Relaxed structures: MoSTe on PtSSe

In the stack, the two sheets are strained by up to about 3% to share a cell.

The stack (Mo13Pt12S25Se12Te13), relaxed in r2SCAN+rVV10:
75
Lattice="12.2937 0 0 -6.1468 10.6466 0 0 0 23.6565" pbc="T T F"
S 2.049 0 6.971
S 8.194 0.001 6.969
S -1.025 1.773 6.97
S 5.123 1.775 6.969
S 2.05 3.549 6.97
S 8.196 3.548 6.969
S -1.025 5.322 6.97
S 5.124 5.323 6.97
S -4.097 7.097 6.971
S 2.049 7.098 6.97
S -1.025 8.873 6.97
S 5.122 8.872 6.971
Pt 0 0 8.222
Pt 6.146 0.001 8.221
Pt 3.074 1.775 8.222
Pt 9.22 1.774 8.222
Pt 0 3.547 8.22
Pt 6.148 3.549 8.221
Pt -3.074 5.322 8.22
Pt 3.075 5.324 8.219
Pt -0.001 7.098 8.218
Pt 6.148 7.098 8.222
Pt -3.074 8.873 8.223
Pt 3.073 8.873 8.221
Se 4.098 0 9.612
Se 10.243 0.002 9.612
Se 1.028 1.774 9.61
Se 7.17 1.775 9.614
Se 10.245 3.545 9.61
Se 4.102 3.552 9.61
Se 1.027 5.323 9.602
Se 7.172 5.321 9.613
Se -2.051 7.093 9.607
Se 4.098 7.101 9.608
Se -5.123 8.872 9.613
Se 1.02 8.874 9.606
Te 5.515 0.443 13.315
Te 8.822 1.263 13.314
Te -0.167 2.083 13.318
Te 3.144 2.898 13.318
Te 6.456 3.717 13.313
Te -2.529 4.542 13.319
Te 0.78 5.357 13.328
Te 4.092 6.17 13.322
Te 7.403 6.995 13.316
Te -1.578 7.818 13.322
Te 1.733 8.631 13.324
Te 5.039 9.449 13.317
Te -3.945 10.271 13.316
Mo 0.31 0.17 15.185
Mo 3.62 0.988 15.185
Mo 6.93 1.808 15.185
Mo 10.238 2.628 15.186
Mo 1.255 3.445 15.188
Mo 4.565 4.263 15.187
Mo 7.874 5.084 15.185
Mo -1.11 5.904 15.19
Mo 2.202 6.721 15.19
Mo 5.511 7.54 15.186
Mo -3.473 8.361 15.186
Mo -0.161 9.18 15.188
Mo 3.149 9.998 15.187
S 5.511 0.443 16.636
S 8.821 1.263 16.636
S -0.163 2.081 16.637
S 3.147 2.899 16.637
S 6.458 3.719 16.636
S -2.528 4.538 16.637
S 0.783 5.358 16.639
S 4.092 6.176 16.638
S 7.402 6.995 16.637
S -1.581 7.815 16.637
S 1.729 8.632 16.638
S 5.039 9.452 16.637
S -3.946 10.272 16.637
